Relaxed structures from a DFT study of S on As's site at the As core of the 90° Shockley partial in GaAs (F-43m)

They can include metastable forms and reference structures, such as a clean host or a free molecule. Learned potentials proposed many of the starting structures, and made any amorphous part.

The defect in the dipole's cell (As287Ga288S, charge +1), relaxed in r2SCAN:
576
Lattice="19.6274 -19.6999 0.0151 21.968 19.6999 -0.0305 0 0 16.0337" pbc="T T T"
As 20.431 -16.827 0.011
Ga 22.725 -15.998 0.01
As 15.68 -13.532 0.012
As 22.625 -13.541 0.007
Ga 18.007 -12.709 0.011
As 10.982 -10.251 0.02
As 17.97 -10.251 0.008
Ga 20.292 -9.435 0.005
As 20.325 -6.977 0.006
As 27.201 -6.992 0
Ga 22.642 -6.156 0.002
Ga 29.503 -6.206 0.02
Ga 8.596 -6.114 0.017
Ga 15.706 -6.14 0
As 36.229 -3.792 -0.009
As 8.504 -3.659 0.017
As 22.763 -3.694 0.001
As 29.559 -3.744 0.014
Ga 3.81 -2.866 0.014
Ga 18.192 -2.869 0
Ga 25.081 -2.869 -0.006
As 18.535 -0.424 0
Ga 1.107 0.415 0.022
As 35.444 2.814 0.023
As 21.142 2.871 -0.004
As 14.36 2.999 -0.01
Ga 16.641 3.75 -0.001
Ga 23.469 3.71 -0.005
Ga 37.765 3.715 -0.014
As 30.616 6.094 0.008
As 16.709 6.185 0.005
As 23.577 6.164 -0.003
Ga 19.001 6.991 -0.002
Ga 25.901 6.984 0.004
Ga 32.947 6.965 0.006
As 12.132 9.409 -0.013
As 19.021 9.437 0.002
As 25.944 9.441 -0.002
Ga 14.427 10.203 0.025
Ga 21.316 10.265 -0.006
Ga 28.268 10.265 0.012
As 21.279 12.719 -0.009
As 28.246 12.727 -0.006
Ga 16.687 13.462 -0.009
Ga 23.581 13.544 -0.012
As 23.473 15.999 -0.021
Ga 18.854 16.794 -0.018
As 3.447 -0.416 0.077
Ga 7.909 0.396 0.058
Ga 30.584 3.618 0.1
As 14.403 12.645 0.069
Ga 31.868 -3.019 0.211
Ga 13.889 0.616 0.269
As 32.43 -0.619 0.74
Ga 11.645 0.607 1.302
As 34.727 -0.612 1.752
Ga 12.181 -6.049 1.942
As 12.243 -3.568 1.851
Ga 24.323 0.426 1.934
As 10.97 2.928 1.894
Ga 8.704 7.007 1.945
As 16.979 -16.817 2.013
Ga 19.288 -15.984 2.015
As 19.171 -13.533 2.012
As 26.046 -13.509 1.988
Ga 14.48 -12.737 2.019
Ga 21.479 -12.716 2.009
As 14.469 -10.258 2.01
As 21.44 -10.261 2.007
As 28.305 -10.261 1.989
Ga 30.614 -9.513 2.001
Ga 9.818 -9.387 2.03
Ga 16.806 -9.43 2.015
Ga 23.743 -9.436 2.007
As 30.604 -7.083 2.008
As 16.843 -6.964 2.019
As 23.769 -6.983 2.005
As 9.83 -6.898 2.015
Ga 19.18 -6.152 2.012
Ga 26.073 -6.179 2.002
As 5.025 -3.67 2.026
As 19.307 -3.692 2.016
As 26.164 -3.721 1.999
Ga 35.106 -3.035 2.011
Ga 21.643 -2.859 2.002
Ga 28.466 -2.939 2.016
Ga 14.687 -2.809 1.978
As 28.785 -0.478 1.952
As 21.972 -0.41 1.984
Ga 17.501 0.411 2.031
Ga 39.277 0.431 1.976
As 4.238 2.87 1.999
As 17.717 2.868 2.004
As 24.646 2.872 1.98
Ga 34.165 3.587 2.022
Ga 20.018 3.699 2.003
Ga 27.018 3.674 1.995
Ga 6.493 3.75 1.96
Ga 13.212 3.817 1.968
As 27.088 6.14 1.995
As 34.105 6.081 1.999
As 13.269 6.237 2.001
As 20.126 6.154 2.002
Ga 29.435 6.932 2.036
Ga 15.572 6.983 2.01
Ga 22.43 6.989 2.002
As 15.579 9.42 2.025
As 22.469 9.446 2
As 29.467 9.422 2.006
Ga 17.867 10.239 2.007
Ga 24.782 10.275 2.001
As 17.83 12.688 2.007
As 24.76 12.734 1.995
Ga 20.115 13.522 1.997
Ga 27.078 13.571 2.001
As 20.005 15.975 1.986
Ga 22.285 16.815 1.981
As 21.959 19.272 1.987
Ga 32.886 -6.302 2.113
Ga 7.346 -2.792 2.063
As 15.212 -0.399 2.059
Ga 4.648 0.422 2.065
As 31.722 2.764 2.13
As 32.851 -3.864 2.239
As 7.031 -0.34 2.202
Ga 31.021 0.395 2.467
As 11.756 -0.362 3.632
Ga 11.194 -2.75 3.912
As 38.077 -0.43 3.917
Ga 27.64 0.403 3.906
Ga 35.7 0.419 3.889
Ga 9.858 3.798 3.924
As 9.846 6.23 3.941
As 20.438 -16.824 4.018
Ga 22.732 -15.996 4.021
As 15.68 -13.539 4.017
As 22.619 -13.546 4.014
Ga 18.006 -12.715 4.015
Ga 24.911 -12.725 4.007
As 10.984 -10.257 4.026
As 17.974 -10.258 4.013
As 24.865 -10.278 4.008
Ga 27.16 -9.483 3.998
Ga 13.309 -9.382 4.006
Ga 20.294 -9.441 4.011
As 20.329 -6.984 4.01
As 27.157 -7.048 4.006
As 13.326 -6.896 3.983
Ga 29.465 -6.339 4.013
Ga 22.641 -6.156 4.007
Ga 15.684 -6.107 4.021
Ga 8.674 -6 4.026
As 29.459 -3.921 4.003
As 36.236 -3.768 4.034
As 22.76 -3.7 4.003
As 15.781 -3.642 4.03
As 8.701 -3.494 4.03
Ga 3.785 -2.878 4.019
Ga 25.072 -2.879 3.999
Ga 18.163 -2.848 4.017
As 3.444 -0.423 4.018
As 25.344 -0.424 3.974
Ga 1.128 0.421 3.996
Ga 14.055 0.395 4.046
Ga 20.873 0.421 4.022
As 28.149 2.827 4.023
As 14.286 2.868 3.956
As 21.159 2.872 4
As 35.419 2.861 4.005
As 7.574 2.995 3.989
Ga 16.58 3.683 4.001
Ga 23.49 3.705 3.991
Ga 37.759 3.705 3.982
As 16.679 6.138 4.011
As 23.595 6.165 3.997
Ga 12.135 7.013 4.003
Ga 18.977 6.961 4.005
Ga 25.922 6.991 3.999
Ga 32.942 6.954 4.011
As 12.127 9.442 4.01
As 19.008 9.413 4.006
As 25.969 9.458 3.998
Ga 14.435 10.194 4.037
Ga 21.304 10.251 4.004
Ga 28.301 10.297 4.004
As 21.27 12.706 4
As 28.308 12.781 3.996
Ga 16.686 13.48 4.019
Ga 23.571 13.533 3.996
As 23.455 15.986 3.988
Ga 18.851 16.816 3.982
As 18.525 -0.405 4.075
Ga 30.561 3.619 4.125
As 30.599 6.1 4.07
As 14.419 12.626 4.078
Ga 31.667 -3.046 4.246
Ga 8.071 0.606 4.288
As 31.152 -0.64 4.778
Ga 10.31 0.597 5.327
As 28.848 -0.623 5.764
As 34.776 -0.479 5.931
Ga 39.253 0.42 5.931
As 10.941 2.92 5.905
As 16.96 -16.824 6.019
Ga 19.275 -15.995 6.022
As 19.163 -13.541 6.022
As 26.044 -13.507 6.025
Ga 14.514 -12.694 6.019
Ga 21.473 -12.724 6.02
As 21.433 -10.268 6.018
As 28.308 -10.263 6.002
As 14.488 -10.23 6.006
Ga 30.608 -9.488 6.03
Ga 9.818 -9.386 6.028
Ga 16.822 -9.42 6.015
Ga 23.735 -9.447 6.01
As 30.602 -7.056 6.04
As 16.857 -6.962 6.01
As 23.755 -6.996 6.013
As 9.829 -6.898 6.028
Ga 19.191 -6.151 6.013
Ga 26.059 -6.208 6.011
Ga 12.178 -6.049 6.007
As 26.126 -3.759 6.011
As 5.001 -3.701 6.013
As 19.318 -3.696 6.009
As 12.231 -3.564 6.005
Ga 28.422 -3.03 5.987
Ga 21.653 -2.865 6.01
Ga 35.079 -2.946 6.02
Ga 7.307 -2.812 6.013
As 21.988 -0.417 6.018
Ga 24.303 0.438 5.998
As 4.232 2.875 6.014
As 17.698 2.865 6.01
As 24.621 2.883 6.006
Ga 13.231 3.71 5.97
Ga 20.014 3.688 6.002
Ga 26.971 3.704 5.997
Ga 34.234 3.7 6.041
Ga 6.498 3.753 6.019
As 20.121 6.147 6.007
As 13.255 6.16 5.991
As 27.075 6.163 6.01
As 34.157 6.159 6.011
Ga 8.709 6.997 5.963
Ga 15.551 6.958 6.017
Ga 22.43 6.977 6.001
Ga 29.414 6.979 6.043
As 15.571 9.402 6.038
As 22.467 9.434 6.005
As 29.458 9.452 6.019
Ga 17.865 10.219 6.011
Ga 24.78 10.259 6.002
As 17.837 12.666 6.01
As 24.75 12.716 5.998
Ga 20.114 13.528 6.002
Ga 27.067 13.545 5.994
As 20.005 15.986 5.99
Ga 22.288 16.825 5.99
As 21.975 19.285 5.966
Ga 32.896 -6.293 6.094
Ga 14.643 -2.78 6.056
As 6.75 -0.403 6.095
Ga 4.471 0.412 6.055
Ga 17.326 0.42 6.071
As 31.909 2.827 6.146
As 32.866 -3.856 6.176
As 14.933 -0.331 6.197
Ga 32.552 0.446 6.461
As 10.199 -0.389 7.637
Ga 10.816 -2.775 7.913
As 25.506 -0.422 7.938
Ga 27.894 0.418 7.895
Ga 35.933 0.391 7.883
Ga 9.873 3.767 7.925
As 20.428 -16.826 8.029
Ga 22.723 -15.998 8.028
As 15.683 -13.528 8.026
As 22.624 -13.541 8.025
Ga 18.008 -12.707 8.028
Ga 24.907 -12.682 8.017
As 10.983 -10.245 8.036
As 17.972 -10.248 8.025
As 24.878 -10.238 8.017
Ga 13.319 -9.409 8.013
Ga 20.294 -9.434 8.023
Ga 27.182 -9.442 8.006
As 20.326 -6.975 8.023
As 27.2 -6.992 8.017
As 13.357 -6.94 7.99
Ga 22.643 -6.154 8.02
Ga 29.503 -6.205 8.036
Ga 8.596 -6.114 8.033
Ga 15.707 -6.137 8.017
As 36.228 -3.796 8.005
As 8.504 -3.659 8.034
As 15.833 -3.682 8.012
As 22.765 -3.693 8.018
As 29.561 -3.745 8.029
Ga 3.811 -2.867 8.03
Ga 18.192 -2.867 8.017
Ga 25.083 -2.866 8.01
As 18.535 -0.423 8.017
As 38.226 -0.437 7.966
Ga 1.106 0.415 8.039
Ga 20.853 0.422 8
As 35.446 2.829 8.021
As 7.629 2.876 7.999
As 21.142 2.871 8.012
As 28.184 2.858 7.978
As 14.361 2.999 8.006
Ga 23.469 3.711 8.006
Ga 37.76 3.716 8.006
Ga 16.642 3.75 8.015
As 30.602 6.111 8.042
As 9.84 6.202 7.962
As 16.709 6.186 8.021
As 23.578 6.164 8.012
Ga 12.137 6.976 7.992
Ga 19.001 6.991 8.014
Ga 25.903 6.982 8.011
Ga 32.939 6.971 8.009
As 12.132 9.409 8.004
As 19.021 9.438 8.019
As 25.945 9.44 8.013
Ga 14.426 10.203 8.043
Ga 21.317 10.264 8.009
Ga 28.268 10.266 8.021
As 21.279 12.719 8.007
As 28.247 12.727 8.01
Ga 16.686 13.461 8.008
Ga 23.582 13.544 8.003
As 23.473 15.999 7.995
Ga 18.85 16.797 7.997
As 3.447 -0.417 8.094
Ga 7.909 0.396 8.075
Ga 30.578 3.63 8.092
As 14.401 12.645 8.087
Ga 31.869 -3.017 8.235
Ga 13.889 0.616 8.285
As 32.429 -0.623 8.745
Ga 11.645 0.607 9.319
As 34.725 -0.619 9.756
As 12.243 -3.568 9.869
Ga 24.323 0.425 9.946
As 10.971 2.929 9.911
As 16.976 -16.817 10.032
Ga 19.286 -15.984 10.035
As 19.171 -13.533 10.029
As 26.046 -13.508 10.005
Ga 14.482 -12.735 10.03
Ga 21.479 -12.716 10.027
As 14.47 -10.257 10.025
As 21.441 -10.261 10.024
As 28.306 -10.26 10.005
Ga 30.614 -9.511 10.019
Ga 9.819 -9.384 10.044
Ga 16.807 -9.43 10.031
Ga 23.743 -9.436 10.024
As 30.605 -7.081 10.026
As 16.843 -6.963 10.036
As 23.77 -6.983 10.023
As 9.83 -6.895 10.034
Ga 19.18 -6.152 10.029
Ga 26.074 -6.178 10.018
Ga 12.181 -6.048 9.96
As 5.025 -3.67 10.043
As 19.307 -3.692 10.033
As 26.166 -3.719 10.016
Ga 35.106 -3.04 10.024
Ga 21.643 -2.859 10.018
Ga 28.468 -2.938 10.029
Ga 14.687 -2.809 9.996
As 28.788 -0.476 9.964
As 21.971 -0.41 10
Ga 17.501 0.411 10.048
Ga 39.274 0.431 9.987
As 4.238 2.87 10.016
As 17.717 2.869 10.02
As 24.632 2.873 10.003
Ga 34.171 3.596 10.02
Ga 20.018 3.699 10.019
Ga 26.995 3.68 9.995
Ga 6.493 3.751 9.977
Ga 13.213 3.817 9.985
As 27.081 6.145 10.013
As 34.105 6.086 10.004
As 13.27 6.236 10.017
As 20.126 6.154 10.019
Ga 8.704 7.007 9.962
Ga 15.573 6.982 10.026
Ga 22.43 6.99 10.017
Ga 29.42 6.96 10.035
As 15.58 9.419 10.042
As 22.469 9.446 10.017
As 29.461 9.441 10.029
Ga 17.868 10.239 10.024
Ga 24.782 10.275 10.015
As 17.83 12.688 10.024
As 24.76 12.734 10.011
Ga 20.115 13.522 10.012
Ga 27.078 13.571 10.017
As 20.005 15.976 10
Ga 22.285 16.815 9.998
As 21.958 19.272 10.003
Ga 32.887 -6.302 10.134
Ga 7.346 -2.792 10.08
As 15.212 -0.399 10.077
Ga 4.649 0.422 10.082
As 7.031 -0.34 10.219
As 31.721 2.765 10.155
As 32.852 -3.865 10.262
Ga 31.026 0.396 10.468
As 11.757 -0.362 11.649
Ga 11.194 -2.75 11.93
As 38.079 -0.432 11.932
Ga 27.639 0.387 11.919
Ga 35.7 0.405 11.882
Ga 9.859 3.798 11.94
As 20.44 -16.824 12.035
Ga 22.735 -15.995 12.038
As 15.676 -13.544 12.031
As 22.621 -13.545 12.031
Ga 18.005 -12.718 12.032
Ga 24.913 -12.723 12.024
As 10.983 -10.258 12.044
As 17.972 -10.261 12.03
As 24.868 -10.275 12.025
Ga 27.164 -9.478 12.015
Ga 13.309 -9.385 12.022
Ga 20.293 -9.442 12.028
As 20.328 -6.985 12.027
As 27.163 -7.04 12.023
As 13.326 -6.898 12
Ga 29.473 -6.328 12.029
Ga 22.641 -6.157 12.024
Ga 15.684 -6.109 12.038
Ga 8.674 -5.999 12.044
As 29.47 -3.904 12.021
As 36.236 -3.766 12.05
As 22.758 -3.7 12.02
As 15.78 -3.643 12.047
As 8.701 -3.493 12.048
Ga 3.785 -2.878 12.035
Ga 25.071 -2.881 12.015
Ga 18.162 -2.849 12.034
As 3.444 -0.423 12.034
As 25.34 -0.424 11.989
Ga 1.129 0.421 12.012
Ga 20.871 0.42 12.039
As 28.119 2.825 12.045
As 35.404 2.846 12.01
As 14.286 2.868 11.973
As 21.155 2.872 12.02
As 7.574 2.996 12.006
Ga 16.58 3.682 12.018
Ga 23.482 3.707 12.012
Ga 30.47 3.695 12.014
Ga 37.757 3.702 12.002
As 16.68 6.138 12.028
As 9.846 6.23 11.958
As 23.591 6.167 12.016
Ga 12.136 7.013 12.019
Ga 18.977 6.961 12.022
Ga 25.915 6.996 12.014
Ga 32.954 6.954 12.015
As 12.128 9.442 12.026
As 19.009 9.413 12.023
As 25.966 9.462 12.016
Ga 21.305 10.251 12.021
Ga 28.295 10.306 12.026
As 21.27 12.706 12.016
As 28.306 12.788 12.016
Ga 16.687 13.48 12.037
Ga 23.571 13.533 12.013
As 23.455 15.986 12.004
Ga 18.853 16.814 11.998
As 18.524 -0.406 12.092
Ga 14.055 0.395 12.064
As 30.595 6.141 12.092
Ga 14.437 10.191 12.054
As 14.422 12.623 12.095
Ga 31.678 -3.027 12.271
Ga 8.071 0.606 12.305
As 31.141 -0.596 12.808
Ga 10.31 0.597 13.344
As 28.84 -0.619 13.789
As 34.792 -0.466 13.945
Ga 39.255 0.418 13.946
As 10.941 2.92 13.922
As 16.961 -16.827 14.035
Ga 19.278 -15.996 14.038
As 19.163 -13.542 14.039
As 26.045 -13.506 14.042
Ga 14.506 -12.72 14.036
Ga 21.474 -12.724 14.037
As 21.433 -10.269 14.035
As 28.309 -10.262 14.019
As 14.477 -10.249 14.023
Ga 30.609 -9.487 14.046
Ga 9.818 -9.389 14.048
Ga 16.814 -9.432 14.032
Ga 23.735 -9.446 14.027
As 16.852 -6.971 14.027
As 23.756 -6.996 14.03
As 9.829 -6.901 14.045
Ga 19.187 -6.156 14.03
Ga 26.06 -6.207 14.028
Ga 12.177 -6.051 14.024
As 26.126 -3.758 14.028
As 5 -3.7 14.032
As 19.316 -3.7 14.026
As 12.23 -3.565 14.022
Ga 28.423 -3.03 14.005
Ga 21.651 -2.867 14.026
Ga 35.081 -2.947 14.039
Ga 7.307 -2.811 14.031
As 21.986 -0.419 14.034
Ga 24.301 0.436 14.016
As 4.234 2.875 14.03
As 17.696 2.865 14.028
As 24.616 2.882 14.026
Ga 13.231 3.71 13.986
Ga 20.012 3.688 14.021
Ga 26.961 3.713 14.025
Ga 6.5 3.753 14.035
As 20.12 6.147 14.025
As 34.131 6.126 14.029
As 13.256 6.16 14.007
As 27.066 6.168 14.03
Ga 8.71 6.998 13.979
Ga 15.552 6.956 14.034
Ga 22.428 6.978 14.021
As 22.466 9.435 14.023
As 29.455 9.457 14.04
Ga 17.866 10.219 14.028
Ga 24.778 10.26 14.021
As 17.838 12.666 14.028
As 24.75 12.717 14.016
Ga 20.116 13.527 14.019
Ga 27.065 13.548 14.014
As 20.006 15.985 14.007
Ga 22.289 16.824 14.007
As 21.977 19.284 13.982
As 30.603 -7.054 14.056
Ga 32.898 -6.297 14.108
Ga 14.642 -2.781 14.073
As 6.75 -0.403 14.111
Ga 4.471 0.413 14.072
Ga 17.325 0.419 14.088
Ga 34.271 3.669 14.07
Ga 29.4 6.987 14.072
As 15.572 9.4 14.055
As 32.87 -3.856 14.192
As 14.933 -0.331 14.214
S 31.959 2.786 14.206
Ga 32.566 0.425 14.502
As 10.199 -0.389 15.653
Ga 10.816 -2.775 15.929
Ga 27.886 0.406 15.919
Ga 35.944 0.38 15.912
Ga 9.873 3.768 15.942
Ga 24.908 -12.682 16.033
As 24.879 -10.238 16.033
Ga 13.318 -9.415 16.032
Ga 27.183 -9.442 16.022
As 13.356 -6.944 16.006
As 15.833 -3.685 16.028
As 25.5 -0.424 15.957
As 38.236 -0.439 15.985
Ga 20.853 0.422 16.018
As 28.196 2.845 15.98
As 7.63 2.877 16.016
As 9.841 6.202 15.978
Ga 12.138 6.976 16.009
